Relaxed structures from a DFT study of vanadium on W's site in free-standing monolayer WSe2 (2H) under 2% biaxial compression

They can include metastable forms and reference structures, such as a clean host or a free molecule. Learned potentials proposed many of the starting structures, and made any amorphous part.

A slab (Se72VW35, net moment 1 μB), relaxed in HSE06:
108
Lattice="19.3288 0 0 -9.6644 16.7392 0 0 0 19" pbc="T T F"
Se 3.228 1.861 7.811
Se 6.445 1.86 7.816
Se 9.664 1.859 7.814
Se 12.888 1.858 7.814
Se 16.122 1.852 7.829
Se 1.61 4.649 7.815
Se 8.054 4.65 7.816
Se 11.277 4.649 7.817
Se 14.5 4.649 7.815
Se -1.606 4.663 7.797
Se 4.832 4.65 7.819
Se -3.222 7.441 7.818
Se 0.002 7.441 7.818
Se 3.222 7.44 7.814
Se 6.443 7.439 7.816
Se 9.665 7.439 7.815
Se 12.886 7.44 7.814
Se -4.834 10.233 7.815
Se -1.612 10.232 7.814
Se 1.609 10.23 7.815
Se 4.831 10.228 7.813
Se 8.053 10.229 7.817
Se 11.277 10.227 7.814
Se -6.451 13.027 7.818
Se -3.225 13.022 7.815
Se -0.003 13.019 7.814
Se 3.221 13.017 7.816
Se 6.444 13.021 7.813
Se 9.667 13.014 7.808
Se -8.089 15.83 7.83
Se -4.842 15.813 7.818
Se -1.615 15.809 7.816
Se 1.609 15.809 7.817
Se 4.823 15.799 7.796
Se 0.005 1.823 7.865
Se 8.089 15.825 7.863
W 3.209 0.009 9.502
W 6.441 0.001 9.502
W 9.661 0.001 9.5
W -1.602 2.836 9.5
W 1.634 2.794 9.502
W 4.835 2.787 9.503
W 8.055 2.79 9.502
W 11.276 2.786 9.5
W 14.497 2.789 9.499
W -3.214 5.574 9.5
W -0.006 5.576 9.501
W 3.218 5.584 9.502
W 6.444 5.58 9.502
W 9.665 5.579 9.501
W 12.89 5.581 9.5
W -4.835 8.372 9.5
W -1.61 8.374 9.501
W 1.614 8.371 9.501
W 4.832 8.37 9.501
W 8.054 8.368 9.501
W 11.276 8.368 9.5
W -6.445 11.161 9.501
W -3.223 11.161 9.501
W -0.002 11.16 9.5
W 3.222 11.156 9.5
W 6.437 11.16 9.5
W 9.668 11.158 9.5
W -1.613 13.949 9.501
W 1.608 13.947 9.5
W 8.063 13.928 9.5
W -4.835 13.951 9.501
W 4.832 13.956 9.499
W 11.26 13.955 9.501
V -9.617 16.712 9.501
W 3.23 16.736 9.499
W 6.408 16.708 9.499
Se 0.004 1.823 11.138
Se 8.088 15.824 11.136
Se 3.227 1.861 11.194
Se 6.446 1.86 11.188
Se 9.665 1.859 11.187
Se 12.889 1.858 11.185
Se 16.121 1.852 11.17
Se 1.609 4.649 11.189
Se 8.055 4.65 11.187
Se 11.277 4.648 11.184
Se 14.5 4.648 11.185
Se -1.607 4.662 11.204
Se 4.832 4.651 11.185
Se -3.222 7.44 11.183
Se 0.001 7.441 11.184
Se 3.222 7.441 11.189
Se 6.443 7.44 11.187
Se 9.665 7.439 11.186
Se 12.886 7.44 11.187
Se -4.834 10.232 11.186
Se -1.612 10.232 11.187
Se 1.61 10.23 11.186
Se 4.832 10.229 11.188
Se 8.053 10.229 11.183
Se 11.276 10.227 11.187
Se -6.451 13.026 11.184
Se -3.225 13.021 11.187
Se -0.002 13.02 11.187
Se 3.221 13.017 11.183
Se 6.443 13.021 11.186
Se 9.666 13.013 11.192
Se -8.089 15.829 11.172
Se -4.842 15.812 11.185
Se -1.614 15.809 11.187
Se 1.61 15.809 11.182
Se 4.823 15.799 11.202

A slab (Se72VW35, charge +2, net moment 1 μB), relaxed in HSE06:
108
Lattice="19.3288 0 0 -9.6644 16.7392 0 0 0 19" pbc="T T F"
Se 3.226 1.859 7.809
Se 6.446 1.86 7.814
Se 9.665 1.859 7.81
Se 12.887 1.859 7.812
Se 16.119 1.853 7.822
Se 8.056 4.65 7.811
Se 11.277 4.648 7.813
Se 14.498 4.649 7.812
Se -1.607 4.665 7.796
Se 1.613 4.652 7.809
Se 4.834 4.652 7.812
Se -3.222 7.44 7.815
Se 0.002 7.442 7.814
Se 3.222 7.441 7.811
Se 6.444 7.438 7.812
Se 9.665 7.438 7.812
Se 12.887 7.439 7.809
Se -4.833 10.23 7.812
Se -1.611 10.231 7.81
Se 1.61 10.229 7.81
Se 4.831 10.228 7.812
Se 8.053 10.227 7.812
Se 11.276 10.226 7.814
Se -6.443 13.021 7.809
Se -3.222 13.02 7.814
Se -0.002 13.019 7.811
Se 3.22 13.016 7.814
Se 6.44 13.015 7.808
Se 9.667 13.017 7.809
Se -8.078 15.823 7.829
Se -4.835 15.809 7.81
Se -1.611 15.809 7.811
Se 1.61 15.809 7.815
Se 4.82 15.798 7.796
Se 0.003 1.827 7.862
Se 8.084 15.823 7.866
W 3.224 0.007 9.5
W 9.662 0.001 9.5
W 12.892 -0.002 9.5
W -1.61 2.835 9.5
W 1.625 2.796 9.5
W 4.833 2.791 9.5
W 8.058 2.791 9.5
W 11.275 2.786 9.5
W 14.5 2.787 9.5
W -3.217 5.573 9.5
W -0.002 5.577 9.5
W 3.222 5.583 9.5
W 6.444 5.579 9.5
W 9.666 5.578 9.5
W 12.889 5.582 9.5
W -1.61 8.374 9.5
W 1.613 8.371 9.5
W 4.833 8.368 9.5
W 8.054 8.369 9.5
W 11.277 8.365 9.5
W 14.493 8.37 9.5
W -6.442 11.162 9.5
W -3.222 11.157 9.5
W 0 11.159 9.5
W 3.219 11.156 9.5
W 6.442 11.158 9.5
W 9.663 11.159 9.5
W 1.607 13.946 9.5
W 8.05 13.929 9.5
W 11.274 13.941 9.5
W -4.836 13.951 9.5
W -1.61 13.951 9.5
W 4.834 13.951 9.5
V -9.606 16.713 9.5
W -3.222 16.737 9.5
W 6.403 16.716 9.5
Se 0.003 1.827 11.138
Se 8.084 15.823 11.135
Se 3.226 1.859 11.191
Se 6.446 1.86 11.186
Se 9.665 1.859 11.19
Se 12.887 1.859 11.187
Se 16.118 1.854 11.178
Se 8.056 4.65 11.188
Se 11.277 4.648 11.186
Se 14.498 4.649 11.187
Se -1.607 4.665 11.203
Se 1.613 4.652 11.19
Se 4.834 4.652 11.187
Se -3.222 7.44 11.185
Se 0.001 7.442 11.186
Se 3.222 7.441 11.189
Se 6.444 7.438 11.188
Se 9.665 7.438 11.187
Se 12.887 7.439 11.19
Se -4.833 10.23 11.188
Se -1.611 10.231 11.189
Se 1.609 10.229 11.189
Se 4.831 10.227 11.188
Se 8.053 10.227 11.188
Se 11.276 10.226 11.185
Se -6.443 13.021 11.191
Se -3.222 13.02 11.185
Se -0.002 13.018 11.189
Se 3.22 13.016 11.186
Se 6.44 13.015 11.193
Se 9.667 13.016 11.191
Se -8.078 15.823 11.171
Se -4.835 15.809 11.189
Se -1.611 15.809 11.189
Se 1.61 15.809 11.185
Se 4.82 15.798 11.204

A slab (Se72VW35, charge -1), relaxed in r2SCAN+rVV10:
108
Lattice="19.3992 0 0 -9.6996 16.8002 0 0 0 19" pbc="T T F"
Se 0 1.826 7.847
Se 3.232 1.864 7.811
Se 6.465 1.864 7.812
Se 9.7 1.865 7.812
Se 12.935 1.864 7.813
Se 16.169 1.865 7.812
Se -1.613 4.662 7.808
Se 1.612 4.661 7.808
Se 4.847 4.665 7.812
Se 8.082 4.666 7.812
Se 11.317 4.666 7.812
Se 14.551 4.666 7.812
Se -3.232 7.465 7.812
Se 0 7.465 7.812
Se 3.232 7.465 7.812
Se 6.465 7.467 7.812
Se 9.699 7.468 7.812
Se 12.933 7.468 7.812
Se -4.85 10.268 7.812
Se -1.616 10.266 7.811
Se 1.617 10.266 7.812
Se 4.85 10.268 7.812
Se 8.081 10.27 7.813
Se 11.316 10.27 7.813
Se -6.467 13.072 7.809
Se -3.233 13.066 7.812
Se 0.001 13.066 7.811
Se 3.235 13.067 7.813
Se 6.469 13.073 7.809
Se 9.7 13.07 7.811
Se -8.116 15.886 7.847
Se -4.853 15.864 7.807
Se -1.617 15.865 7.811
Se 1.619 15.866 7.812
Se 4.856 15.866 7.809
Se 8.119 15.888 7.849
V 0.002 0 9.501
W 3.241 0 9.5
W 9.7 -0.002 9.5
W 16.161 0.002 9.501
W -1.62 2.804 9.5
W 1.622 2.802 9.5
W 4.849 2.799 9.5
W 8.083 2.799 9.5
W 11.316 2.799 9.5
W 14.551 2.799 9.5
W -3.229 5.599 9.5
W -0.001 5.598 9.5
W 3.228 5.598 9.5
W 6.464 5.6 9.5
W 9.699 5.6 9.5
W 12.934 5.601 9.5
W -4.849 8.401 9.5
W -1.616 8.4 9.5
W 1.616 8.4 9.5
W 4.848 8.401 9.5
W 8.082 8.401 9.5
W 11.316 8.401 9.5
W -6.464 11.204 9.5
W -3.232 11.199 9.5
W 0.001 11.199 9.5
W 3.233 11.2 9.501
W 6.464 11.205 9.501
W 9.698 11.202 9.501
W -8.081 13.994 9.501
W -4.85 14 9.5
W -1.615 13.999 9.5
W 1.617 13.999 9.5
W 4.851 14.002 9.501
W 8.083 13.994 9.501
W -3.235 16.795 9.5
W 3.237 16.796 9.501
Se 0 1.826 11.153
Se 3.232 1.865 11.189
Se 6.465 1.864 11.187
Se 9.7 1.865 11.188
Se 12.934 1.865 11.188
Se 16.168 1.866 11.19
Se -1.613 4.662 11.192
Se 1.612 4.661 11.192
Se 4.847 4.665 11.188
Se 8.082 4.666 11.188
Se 11.317 4.666 11.188
Se 14.551 4.666 11.188
Se -3.232 7.465 11.188
Se 0 7.465 11.188
Se 3.231 7.464 11.188
Se 6.465 7.467 11.188
Se 9.699 7.468 11.188
Se 12.933 7.468 11.188
Se -4.85 10.268 11.188
Se -1.616 10.266 11.189
Se 1.617 10.266 11.189
Se 4.85 10.268 11.189
Se 8.081 10.269 11.188
Se 11.316 10.269 11.188
Se -6.467 13.072 11.192
Se -3.233 13.066 11.188
Se 0.001 13.066 11.189
Se 3.235 13.067 11.189
Se 6.469 13.073 11.193
Se 9.7 13.07 11.191
Se -8.114 15.886 11.155
Se -4.853 15.865 11.193
Se -1.617 15.865 11.188
Se 1.618 15.866 11.188
Se 4.856 15.866 11.193
Se 8.12 15.888 11.153

A slab (Se72VW35, charge -1), relaxed in HSE06:
108
Lattice="19.3288 0 0 -9.6644 16.7392 0 0 0 19" pbc="T T F"
Se 3.221 1.858 7.815
Se 6.442 1.858 7.818
Se 9.664 1.859 7.816
Se 12.887 1.859 7.814
Se 16.11 1.859 7.812
Se -1.607 4.645 7.811
Se 1.607 4.643 7.813
Se 4.829 4.649 7.818
Se 8.052 4.65 7.818
Se 11.275 4.65 7.817
Se 14.498 4.65 7.815
Se -3.221 7.439 7.816
Se -0.001 7.438 7.816
Se 3.22 7.437 7.817
Se 6.441 7.44 7.818
Se 9.663 7.442 7.818
Se 12.885 7.442 7.817
Se -4.834 10.232 7.818
Se -1.611 10.229 7.816
Se 1.611 10.229 7.816
Se 4.833 10.231 7.816
Se 8.053 10.232 7.818
Se 11.275 10.233 7.819
Se -6.445 13.025 7.815
Se -3.222 13.02 7.818
Se 0 13.019 7.815
Se 3.224 13.02 7.815
Se 6.447 13.026 7.812
Se 9.666 13.022 7.815
Se -4.837 15.808 7.815
Se -1.612 15.808 7.817
Se 1.613 15.809 7.814
Se 4.84 15.809 7.81
Se 0.001 1.814 7.852
Se -8.09 15.831 7.854
Se 8.096 15.832 7.852
V 0.002 0 9.499
W 3.227 0.003 9.502
W 9.665 -0.001 9.5
W 16.105 0.003 9.497
W 1.616 2.79 9.5
W 4.832 2.789 9.502
W 8.054 2.789 9.502
W 11.275 2.789 9.499
W 14.498 2.79 9.498
W 17.714 2.791 9.498
W -3.218 5.579 9.499
W -0.001 5.577 9.5
W 3.216 5.578 9.501
W 6.441 5.58 9.502
W 9.664 5.58 9.502
W 12.886 5.581 9.5
W -4.832 8.371 9.501
W -1.611 8.37 9.501
W 1.61 8.369 9.501
W 4.83 8.37 9.501
W 8.052 8.371 9.502
W 11.275 8.371 9.502
W -6.442 11.164 9.503
W -3.221 11.159 9.502
W 0 11.159 9.5
W 3.221 11.159 9.5
W 6.441 11.165 9.501
W 9.663 11.162 9.502
W -1.609 13.948 9.501
W 1.611 13.949 9.499
W 8.056 13.945 9.5
W 11.275 13.944 9.502
W -4.833 13.95 9.503
W 4.835 13.951 9.498
W -3.223 16.735 9.502
W 3.226 16.736 9.497
Se -0.001 1.813 11.146
Se -8.092 15.832 11.149
Se 8.094 15.834 11.144
Se 3.22 1.859 11.187
Se 6.442 1.858 11.186
Se 9.666 1.859 11.185
Se 12.889 1.858 11.182
Se 16.109 1.859 11.183
Se -1.608 4.643 11.187
Se 1.605 4.643 11.188
Se 4.829 4.649 11.186
Se 8.052 4.649 11.186
Se 11.276 4.649 11.184
Se 14.499 4.649 11.183
Se -3.221 7.438 11.185
Se -0.001 7.437 11.184
Se 3.219 7.437 11.185
Se 6.441 7.441 11.186
Se 9.663 7.441 11.186
Se 12.886 7.44 11.186
Se -4.833 10.231 11.187
Se -1.61 10.229 11.186
Se 1.611 10.229 11.185
Se 4.832 10.232 11.185
Se 8.051 10.233 11.186
Se 11.275 10.233 11.186
Se -6.445 13.026 11.19
Se -3.221 13.02 11.186
Se 0.002 13.019 11.185
Se 3.224 13.021 11.183
Se 6.446 13.028 11.187
Se 9.664 13.023 11.188
Se -4.838 15.809 11.19
Se -1.61 15.809 11.185
Se 1.614 15.809 11.183
Se 4.84 15.81 11.185

A slab (Se72VW35, charge -2, net moment 1 μB), relaxed in r2SCAN+rVV10:
108
Lattice="19.3992 0 0 -9.6996 16.8002 0 0 0 19" pbc="T T F"
Se 0 1.828 7.847
Se 3.229 1.87 7.807
Se 6.466 1.864 7.813
Se 9.697 1.861 7.811
Se 12.936 1.865 7.813
Se 16.17 1.868 7.809
Se -1.617 4.663 7.801
Se 1.616 4.663 7.806
Se 4.845 4.662 7.804
Se 8.076 4.666 7.814
Se 11.322 4.668 7.822
Se 14.556 4.662 7.804
Se -3.231 7.465 7.812
Se -0.003 7.462 7.811
Se 3.234 7.466 7.813
Se 6.467 7.472 7.809
Se 9.7 7.47 7.814
Se 12.932 7.474 7.806
Se -4.853 10.264 7.802
Se -1.622 10.267 7.813
Se 1.621 10.269 7.82
Se 4.855 10.264 7.804
Se 8.077 10.27 7.803
Se 11.322 10.269 7.81
Se -6.466 13.072 7.809
Se -3.232 13.071 7.809
Se 0 13.069 7.812
Se 3.232 13.073 7.806
Se 6.469 13.071 7.808
Se 9.698 13.065 7.811
Se -4.852 15.861 7.803
Se -1.623 15.867 7.801
Se 1.622 15.866 7.809
Se 4.854 15.861 7.801
Se 8.114 15.887 7.848
Se -8.113 15.887 7.853
W 3.252 0.008 9.5
W 16.151 0.001 9.5
V 19.396 0 9.5
W -1.62 2.812 9.5
W 1.622 2.806 9.5
W 4.843 2.801 9.5
W 8.084 2.797 9.5
W 11.315 2.79 9.5
W 14.553 2.8 9.5
W -0.006 5.594 9.5
W 3.238 5.596 9.5
W 6.452 5.598 9.5
W 9.693 5.603 9.5
W 12.952 5.608 9.5
W 16.167 5.592 9.5
W -1.615 8.399 9.5
W 1.614 8.392 9.5
W 4.851 8.402 9.5
W 8.084 8.412 9.5
W 11.317 8.404 9.5
W 14.545 8.404 9.5
W -6.453 11.201 9.5
W -3.246 11.197 9.5
W -0.006 11.204 9.5
W 3.249 11.208 9.5
W 6.462 11.197 9.5
W 9.693 11.194 9.5
W -4.848 14.001 9.5
W -1.614 14.011 9.5
W 1.616 14.002 9.5
W 4.846 14.001 9.5
W 8.082 13.993 9.5
W 11.317 13.988 9.5
W -3.237 16.788 9.5
W -0.008 16.792 9.5
W 3.245 16.794 9.499
Se -8.113 15.887 11.147
Se 0 1.828 11.153
Se 3.229 1.87 11.194
Se 6.466 1.864 11.187
Se 9.697 1.861 11.189
Se 12.936 1.865 11.187
Se 16.17 1.868 11.191
Se -1.617 4.663 11.199
Se 1.616 4.662 11.194
Se 4.845 4.662 11.197
Se 8.076 4.666 11.186
Se 11.322 4.668 11.178
Se 14.556 4.662 11.195
Se -3.231 7.465 11.188
Se -0.003 7.462 11.189
Se 3.234 7.466 11.188
Se 6.467 7.472 11.192
Se 9.7 7.47 11.187
Se 12.932 7.474 11.194
Se -4.852 10.264 11.199
Se -1.622 10.267 11.187
Se 1.621 10.269 11.18
Se 4.855 10.264 11.196
Se 8.077 10.271 11.197
Se 11.322 10.269 11.19
Se -6.466 13.072 11.191
Se -3.232 13.071 11.191
Se 0 13.069 11.187
Se 3.232 13.073 11.194
Se 6.469 13.072 11.191
Se 9.697 13.065 11.189
Se -4.852 15.861 11.197
Se -1.623 15.867 11.199
Se 1.622 15.866 11.19
Se 4.853 15.861 11.198
Se 8.113 15.887 11.152

A slab (Se72VW35, charge +1), relaxed in rev-vdW-DF2:
108
Lattice="19.4298 0 0 -9.7149 16.8267 0 0 0 19" pbc="T T F"
Se 0 1.828 7.837
Se 3.24 1.872 7.79
Se 6.48 1.869 7.791
Se 9.713 1.868 7.792
Se 12.953 1.87 7.792
Se 16.199 1.866 7.801
Se -1.616 4.68 7.778
Se 1.617 4.672 7.789
Se 4.856 4.673 7.797
Se 8.095 4.675 7.793
Se 11.336 4.673 7.794
Se 14.573 4.673 7.793
Se -3.237 7.477 7.795
Se 0 7.476 7.796
Se 3.238 7.48 7.791
Se 6.477 7.478 7.792
Se 9.714 7.477 7.792
Se 12.953 7.481 7.791
Se -4.858 10.284 7.792
Se -1.62 10.286 7.791
Se 1.621 10.283 7.792
Se 4.856 10.282 7.79
Se 8.095 10.284 7.796
Se 11.337 10.281 7.791
Se -6.481 13.094 7.797
Se -3.236 13.087 7.789
Se -0.002 13.086 7.791
Se 3.239 13.088 7.794
Se 6.479 13.092 7.793
Se 9.714 13.083 7.786
Se -8.128 15.911 7.819
Se -4.863 15.892 7.794
Se -1.621 15.893 7.793
Se 1.622 15.892 7.795
Se 4.855 15.887 7.779
Se 8.13 15.913 7.833
W 3.233 0.007 9.5
W 6.474 0.002 9.5
W 9.715 -0.001 9.499
W 12.963 0.001 9.499
W -1.619 2.836 9.5
W 1.633 2.81 9.501
W 4.862 2.797 9.501
W 8.097 2.806 9.5
W 11.332 2.801 9.499
W 14.572 2.802 9.5
W -3.233 5.602 9.5
W -0.004 5.599 9.5
W 3.233 5.614 9.5
W 6.476 5.61 9.5
W 9.716 5.608 9.5
W 12.955 5.613 9.499
W -4.857 8.413 9.499
W -1.619 8.419 9.499
W 1.62 8.414 9.5
W 4.859 8.412 9.5
W 8.096 8.413 9.5
W 11.332 8.412 9.499
W -6.476 11.217 9.499
W -3.24 11.219 9.499
W 0.001 11.216 9.499
W 3.24 11.218 9.5
W 6.469 11.218 9.5
W 9.722 11.218 9.5
W -4.85 14.02 9.5
W -1.62 14.023 9.499
W 1.615 14.019 9.499
W 4.859 14.029 9.5
W 8.107 14.012 9.5
W 11.318 14.025 9.5
V -9.698 16.812 9.5
W 6.454 16.811 9.5
Se -0.001 1.828 11.164
Se 3.24 1.872 11.211
Se 6.481 1.869 11.21
Se 9.714 1.868 11.208
Se 12.953 1.87 11.207
Se 16.199 1.866 11.199
Se -1.617 4.68 11.222
Se 1.617 4.673 11.211
Se 4.856 4.673 11.203
Se 8.096 4.675 11.207
Se 11.336 4.673 11.205
Se 14.573 4.673 11.205
Se -3.237 7.478 11.204
Se 0 7.477 11.203
Se 3.238 7.481 11.209
Se 6.478 7.479 11.208
Se 9.714 7.477 11.207
Se 12.953 7.481 11.207
Se -4.858 10.284 11.207
Se -1.62 10.286 11.207
Se 1.62 10.283 11.207
Se 4.856 10.282 11.209
Se 8.095 10.284 11.203
Se 11.337 10.281 11.208
Se -6.481 13.094 11.202
Se -3.236 13.087 11.209
Se -0.002 13.086 11.208
Se 3.239 13.088 11.205
Se 6.479 13.092 11.207
Se 9.714 13.082 11.214
Se -8.128 15.911 11.181
Se -4.863 15.891 11.206
Se -1.621 15.892 11.206
Se 1.622 15.891 11.204
Se 4.854 15.887 11.22
Se 8.13 15.913 11.167

A slab (Se72VW35, net moment 1 μB), relaxed in rev-vdW-DF2:
108
Lattice="19.4298 0 0 -9.7149 16.8267 0 0 0 19" pbc="T T F"
Se 0 1.829 7.835
Se 3.239 1.87 7.791
Se 6.478 1.868 7.793
Se 9.714 1.868 7.794
Se 12.954 1.869 7.794
Se 16.198 1.866 7.8
Se -1.616 4.677 7.782
Se 1.616 4.671 7.79
Se 4.855 4.673 7.797
Se 8.095 4.674 7.794
Se 11.335 4.673 7.795
Se 14.574 4.673 7.795
Se -3.237 7.478 7.796
Se 0 7.477 7.797
Se 3.238 7.479 7.793
Se 6.476 7.479 7.794
Se 9.714 7.478 7.794
Se 12.954 7.48 7.793
Se -4.858 10.285 7.794
Se -1.619 10.284 7.793
Se 1.62 10.283 7.794
Se 4.857 10.283 7.792
Se 8.095 10.285 7.797
Se 11.336 10.282 7.793
Se -6.481 13.094 7.795
Se -3.238 13.087 7.792
Se -0.001 13.087 7.793
Se 3.239 13.088 7.796
Se 6.479 13.092 7.792
Se 9.715 13.085 7.789
Se -8.13 15.912 7.822
Se -4.864 15.892 7.794
Se -1.621 15.892 7.794
Se 1.621 15.892 7.796
Se 4.857 15.888 7.783
Se 8.131 15.912 7.833
W 3.234 0.004 9.5
W 6.474 0 9.5
W 9.715 -0.001 9.5
W 12.96 -0.002 9.5
W -1.619 2.828 9.5
W 1.631 2.809 9.5
W 4.86 2.799 9.5
W 8.096 2.804 9.5
W 11.333 2.801 9.5
W 14.572 2.803 9.5
W -3.232 5.604 9.5
W -0.004 5.603 9.5
W 3.232 5.612 9.5
W 6.476 5.61 9.5
W 9.715 5.608 9.5
W 12.955 5.611 9.5
W -4.857 8.414 9.5
W -1.619 8.417 9.5
W 1.621 8.414 9.5
W 4.857 8.413 9.5
W 8.095 8.413 9.5
W 11.334 8.413 9.5
W -6.477 11.219 9.5
W -3.239 11.219 9.5
W 0 11.217 9.5
W 3.239 11.217 9.5
W 6.471 11.22 9.5
W 9.72 11.219 9.5
W -4.854 14.021 9.5
W -1.62 14.022 9.5
W 1.617 14.02 9.5
W 4.859 14.028 9.5
W 8.103 14.011 9.5
W 11.324 14.023 9.5
V -9.702 16.818 9.5
W 6.459 16.814 9.5
Se 0 1.829 11.165
Se 3.239 1.87 11.209
Se 6.478 1.868 11.207
Se 9.714 1.868 11.206
Se 12.954 1.869 11.206
Se 16.198 1.866 11.2
Se -1.616 4.677 11.218
Se 1.616 4.671 11.21
Se 4.855 4.673 11.203
Se 8.095 4.674 11.206
Se 11.335 4.673 11.205
Se 14.574 4.673 11.205
Se -3.237 7.478 11.204
Se 0 7.477 11.203
Se 3.238 7.479 11.207
Se 6.476 7.479 11.206
Se 9.715 7.478 11.206
Se 12.954 7.48 11.207
Se -4.858 10.285 11.206
Se -1.619 10.285 11.207
Se 1.62 10.283 11.206
Se 4.857 10.283 11.208
Se 8.095 10.285 11.203
Se 11.336 10.282 11.207
Se -6.481 13.094 11.205
Se -3.238 13.087 11.208
Se -0.001 13.087 11.207
Se 3.239 13.088 11.204
Se 6.479 13.092 11.207
Se 9.715 13.085 11.211
Se -8.13 15.912 11.178
Se -4.864 15.892 11.206
Se -1.621 15.892 11.206
Se 1.621 15.891 11.204
Se 4.857 15.888 11.217
Se 8.131 15.912 11.166

A slab (Se72VW35, charge -1), relaxed in rev-vdW-DF2:
108
Lattice="19.4298 0 0 -9.7149 16.8267 0 0 0 19" pbc="T T F"
Se 0 1.828 7.831
Se 3.236 1.867 7.794
Se 6.475 1.867 7.796
Se 9.715 1.868 7.795
Se 12.956 1.868 7.796
Se 16.194 1.868 7.795
Se -1.616 4.67 7.791
Se 1.614 4.669 7.791
Se 4.854 4.673 7.795
Se 8.094 4.674 7.796
Se 11.335 4.674 7.796
Se 14.574 4.673 7.796
Se -3.237 7.478 7.795
Se 0 7.477 7.795
Se 3.236 7.477 7.795
Se 6.475 7.48 7.796
Se 9.714 7.481 7.796
Se 12.954 7.48 7.795
Se -4.858 10.285 7.795
Se -1.619 10.283 7.794
Se 1.619 10.283 7.795
Se 4.857 10.285 7.795
Se 8.094 10.287 7.796
Se 11.334 10.287 7.797
Se -6.478 13.093 7.792
Se -3.238 13.087 7.795
Se 0.001 13.087 7.794
Se 3.24 13.088 7.796
Se 6.479 13.094 7.792
Se 9.715 13.092 7.795
Se -8.129 15.912 7.831
Se -4.862 15.89 7.79
Se -1.62 15.891 7.795
Se 1.622 15.891 7.795
Se 4.864 15.891 7.792
Se 8.132 15.914 7.833
V 0.002 0.001 9.501
W 3.246 0 9.5
W 9.715 -0.002 9.5
W 16.186 0.001 9.501
W -1.622 2.808 9.5
W 1.623 2.807 9.5
W 4.856 2.804 9.5
W 8.095 2.803 9.5
W 11.334 2.803 9.5
W 14.574 2.804 9.5
W -3.234 5.609 9.5
W -0.001 5.607 9.5
W 3.232 5.607 9.5
W 6.474 5.609 9.5
W 9.714 5.61 9.5
W 12.954 5.61 9.5
W -4.856 8.415 9.5
W -1.619 8.414 9.5
W 1.618 8.414 9.5
W 4.855 8.415 9.5
W 8.094 8.415 9.5
W 11.334 8.415 9.5
W -6.474 11.223 9.5
W -3.237 11.217 9.5
W 0 11.217 9.5
W 3.237 11.218 9.501
W 6.473 11.223 9.501
W 9.714 11.221 9.501
W -8.094 14.017 9.501
W -4.857 14.023 9.5
W -1.617 14.021 9.5
W 1.619 14.021 9.5
W 4.858 14.024 9.501
W 8.095 14.017 9.501
W -3.24 16.822 9.5
W 3.242 16.823 9.501
Se 0 1.828 11.169
Se 3.236 1.868 11.206
Se 6.475 1.867 11.204
Se 9.715 1.869 11.205
Se 12.955 1.868 11.205
Se 16.194 1.869 11.206
Se -1.616 4.67 11.209
Se 1.614 4.669 11.209
Se 4.854 4.673 11.204
Se 8.094 4.674 11.204
Se 11.334 4.674 11.204
Se 14.574 4.674 11.205
Se -3.237 7.478 11.205
Se -0.001 7.477 11.205
Se 3.236 7.477 11.205
Se 6.475 7.479 11.205
Se 9.714 7.48 11.205
Se 12.954 7.48 11.205
Se -4.858 10.285 11.205
Se -1.619 10.283 11.206
Se 1.619 10.282 11.206
Se 4.857 10.285 11.206
Se 8.094 10.287 11.205
Se 11.334 10.287 11.204
Se -6.477 13.093 11.209
Se -3.238 13.087 11.205
Se 0.001 13.087 11.206
Se 3.24 13.088 11.205
Se 6.479 13.094 11.21
Se 9.715 13.091 11.207
Se -8.128 15.912 11.171
Se -4.862 15.89 11.21
Se -1.62 15.891 11.205
Se 1.621 15.891 11.205
Se 4.864 15.891 11.21
Se 8.133 15.914 11.17
